Relaxed point defects in ScZr4N (C2/c)

Each is one defect in a periodic cell, named by the atoms that it adds and removes. Nearby atoms may have rearranged, and its site needn't be the most stable one. Unless it was free, the lattice is the bulk crystal's, which may come from another functional.

One interstitial He atom (HeN2Sc2Zr8), relaxed in r2SCAN with the lattice free:
13
Lattice="0.0117 5.1714 0.006 -0.849 -0.0058 6.426 6.6078 -12.9322 7.3091" pbc="T T T"
Zr 1.337 -2.593 3.393
N 3.262 -1.376 3.651
Zr 2.298 -0.068 5.163
Zr 3.809 -2.655 5.372
Zr 0.83 -2.739 6.601
N 2.847 -3.954 6.862
Zr 4.831 -5.164 7.12
Zr 1.874 -0.083 8.36
Zr 3.385 -2.669 8.561
Sc 6.356 -12.793 8.821
Zr 4.342 -5.378 10.325
He 6.028 -9.239 10.505
Sc 5.921 -12.8 12.191
